Relaxed crystal structures

Be3As2 (P42/nmc), no spin, relaxed in r2SCAN+rVV10:
{"group": "P4_2/nmc", "origin": 1, "cell": {"a": 7.452, "c": 10.62}, "sites": [["Be", "8g", 0, 0.2425, 0.1212], ["Be", "8g", 0, 0.2579, 0.3812], ["Be", "8g", 0, 0.2479, 0.6315], ["As", "4c", 0, 0, 0.2499], ["As", "4d", 0, 0.5, 0.247], ["As", "8f", 0.2484, 0.2484, 0]]}
